Relaxed structures: Pnma NdBO3(101) on P42/nmc HfO2(001)

1 cell of NdBO3(101) on 4 of HfO2(001), with [010] along [110]; the film is strained by +2.0% and +0.0% in the plane and −0.5% along its normal. The learned potential PET-MAD placed the film on the substrate, for up to three pairs of terminations. DFT then relaxed up to 6 Å on each side of the interface, with the rest of the substrate held and the rest of the film rigid, and the same atoms of each slab alone.

The interface (16 B, 28 Hf, 16 Nd and 104 O atoms), relaxed in r2SCAN+rVV10:
164
Lattice="3.5642 3.5642 0 -7.1284 7.1284 0 0 0 50.4" pbc="T T F"
O -1.809 3.572 6.802
O 1.755 3.572 6.802
O -5.373 7.136 6.802
O -1.809 7.136 6.802
Hf 1.76 1.789 7.747
Hf -1.805 5.354 7.747
Hf 1.76 5.354 7.747
Hf -1.805 8.918 7.747
O -0.022 1.791 8.68
O -3.586 5.355 8.68
O -0.022 5.355 8.68
O -3.586 8.92 8.68
O -1.803 3.571 9.412
O 1.761 3.571 9.412
O -5.367 7.135 9.412
O -1.803 7.135 9.412
Hf -0.024 3.565 10.385
Hf 3.54 3.565 10.385
Hf -3.588 7.129 10.385
Hf -0.024 7.129 10.385
O -0.004 1.783 11.383
O -3.569 5.347 11.383
O -0.004 5.347 11.383
O -3.569 8.911 11.383
O -1.78 3.564 11.981
O 1.784 3.565 11.981
O -5.345 7.129 11.981
O -1.78 7.129 11.981
Hf -1.782 1.782 12.994
Hf 1.782 1.782 12.994
Hf -5.346 5.346 12.994
Hf -1.782 5.346 12.994
O 0 1.782 14.033
O -3.564 5.346 14.033
O 0 5.346 14.033
O -3.564 8.911 14.033
O -1.782 3.564 14.532
O 1.782 3.564 14.532
O -5.346 7.128 14.532
O -1.782 7.128 14.532
Hf 0 0 15.571
Hf -3.564 3.564 15.571
Hf 0 3.564 15.571
Hf -3.564 7.128 15.571
O 0 1.782 16.609
O -3.564 5.346 16.609
O 0 5.346 16.609
O -3.564 8.911 16.609
O -1.782 3.564 17.108
O 1.782 3.564 17.108
O -5.346 7.128 17.108
O -1.782 7.128 17.108
Hf -1.782 1.782 18.147
Hf 1.782 1.782 18.147
Hf -5.346 5.346 18.147
Hf -1.782 5.346 18.147
O 0.002 1.932 19.119
O -0.016 5.237 19.137
O -3.556 5.59 19.165
O -3.558 8.895 19.207
O 1.846 3.581 19.631
O -5.419 7.221 19.689
O -1.882 3.613 19.788
O -1.688 7.282 19.875
Hf 0.038 3.542 20.638
Hf -3.621 7.217 20.671
Hf -3.591 10.661 20.759
Hf -3.529 3.666 20.982
O -0.38 1.742 21.586
O -0.005 5.309 21.711
O -3.324 5.569 21.815
O -3.392 8.94 21.876
O 1.638 3.328 22.155
O -5.279 7.261 22.271
O -1.942 3.576 22.596
O -1.341 7.29 22.738
Hf 1.758 5.171 23.15
Hf -1.717 5.406 23.406
Hf -5.142 5.599 23.508
Hf -4.967 8.912 23.478
O 0.06 2.075 24.224
O 0.074 5.108 24.268
O -3.399 5.733 24.5
O -3.223 8.54 24.484
O 2.485 3.62 24.563
O -5.681 7.463 24.927
B 0.047 0.856 25.17
Nd 0.545 3.571 26.072
O -1.742 4.127 26.35
O -0.264 1.231 26.505
Nd -3.742 7.448 26.579
B -1.345 5.318 26.889
O -0.026 5.659 26.878
O -5.05 5.366 27.138
O -2.235 6.098 27.586
B -5.817 6.099 28.01
O 0.993 3.275 28.349
Nd -3.363 3.909 28.269
O -3.518 9.26 28.34
O -5.34 7.306 28.483
Nd -0.534 1.115 28.945
B 0.12 4.11 29.016
O -1.153 3.673 29.265
O 0.567 5.296 29.523
O -1.533 7.535 30.116
O -3.378 5.613 30.193
Nd -4.005 8.062 30.447
B -4.622 5.178 30.57
O 0.66 1.781 30.916
O 2.411 3.378 30.992
Nd -1.208 5.343 31.245
B 1.137 2.99 31.337
O -5.434 6.017 31.273
O -2.595 3.185 31.873
O 0.392 3.716 32.219
B -3.342 3.907 32.757
O -3.899 8.012 32.82
Nd -0.996 1.552 32.85
O -1.051 7.08 33.102
O -2.866 5.116 33.179
B -4.718 8.819 33.548
Nd -5.368 5.912 33.633
O 1.161 1.268 33.933
O -4.229 10.012 34.015
O 0.83 5.213 34.709
O -0.996 3.264 34.792
Nd -1.597 5.744 35.092
B -2.246 2.842 35.177
O -4.101 6.542 35.547
O -2.349 8.139 35.623
Nd 1.16 2.975 35.876
O -3.066 3.65 35.904
B -3.624 7.751 35.968
O -0.228 0.817 36.505
O -4.369 8.477 36.85
B -0.974 1.539 37.388
O -1.531 5.644 37.452
Nd -5.756 6.313 37.482
O 1.317 4.712 37.734
O -0.499 2.748 37.81
B -2.342 6.468 38.223
Nd -3.001 3.576 38.296
O -3.564 6.017 38.642
O -1.877 7.673 38.677
O -3.881 9.923 39.424
O -5.744 7.998 39.488
Nd 0.786 3.373 39.779
B 0.149 0.436 39.859
O -1.677 4.165 40.325
O 0.003 5.816 40.34
O -0.706 1.295 40.533
B -1.242 5.398 40.742
Nd -3.614 7.77 40.795
O -4.892 5.482 41.565
O -1.963 6.125 41.646
O 0.874 3.276 42.211
Nd -3.255 3.848 42.206
B -5.743 6.346 42.236
O -3.487 9.564 42.426
O -5.35 7.616 42.532
Nd -0.583 1.197 42.837
B 0.054 4.111 42.982
O -1.164 3.617 43.331
O 0.57 5.32 43.336

The strained slab of Pnma NdBO3(101) alone (16 B, 16 Nd and 48 O atoms), relaxed in r2SCAN+rVV10:
80
Lattice="3.5642 3.5642 0 -7.1284 7.1284 0 0 0 32" pbc="T T F"
O -5.824 8.056 7.215
O -3.999 9.903 7.214
B 0.082 0.426 7.54
Nd 0.733 3.327 7.694
O -1.615 4.027 7.95
O 0.059 5.661 8.013
B -1.247 5.314 8.206
O -0.758 1.278 8.274
Nd -3.757 7.834 8.339
O -2.121 6.19 8.829
O -5.016 5.523 8.855
Nd -3.361 3.876 9.609
B -5.745 6.26 9.744
O 0.86 3.217 9.94
O -5.317 7.503 10.149
O -3.433 9.413 10.142
B -0.016 4.092 10.568
Nd -0.659 1.16 10.662
O -1.257 3.659 10.918
O 0.444 5.314 10.969
O -1.554 7.537 11.734
O -3.418 5.644 11.763
Nd -3.981 8.074 12.12
B -4.647 5.187 12.164
O 0.623 1.786 12.551
O 2.374 3.383 12.627
Nd -1.245 5.348 12.88
O -5.471 6.022 12.908
B 1.1 2.995 12.972
O -2.632 3.19 13.508
O 0.355 3.721 13.854
B -3.379 3.912 14.392
Nd -1.032 1.557 14.485
O -3.936 8.017 14.455
O -1.088 7.085 14.737
O -2.903 5.121 14.814
B -4.755 8.824 15.183
Nd -5.405 5.917 15.268
O 1.124 1.273 15.568
O 2.862 2.888 15.65
O 0.793 5.218 16.343
O -1.033 3.269 16.427
Nd -1.634 5.749 16.726
B -2.283 2.847 16.812
O -4.138 6.547 17.182
O -2.386 8.144 17.258
Nd 1.123 2.98 17.511
O -3.103 3.655 17.539
B -3.66 7.756 17.603
O -0.265 0.822 18.14
O -4.405 8.482 18.485
B -1.011 1.544 19.023
O -1.568 5.649 19.086
Nd -5.793 6.318 19.116
O -0.535 2.754 19.445
O 1.28 4.717 19.369
Nd -3.038 3.582 19.93
B -2.379 6.473 19.858
O -3.601 6.022 20.277
O -1.914 7.678 20.312
O -5.781 8.003 21.123
O -3.918 9.928 21.059
Nd 0.75 3.378 21.414
B 0.112 0.442 21.494
O -1.714 4.17 21.96
O -0.034 5.821 21.974
O -0.743 1.3 22.168
B -1.279 5.403 22.376
Nd -3.651 7.775 22.43
O -4.928 5.488 23.2
O -2 6.13 23.281
O 0.837 3.281 23.846
Nd -3.292 3.853 23.841
B -5.78 6.351 23.871
O -3.523 9.569 24.061
O -5.387 7.621 24.166
Nd -0.62 1.202 24.471
B 0.017 4.116 24.616
O -1.201 3.622 24.966
O 0.533 5.325 24.971
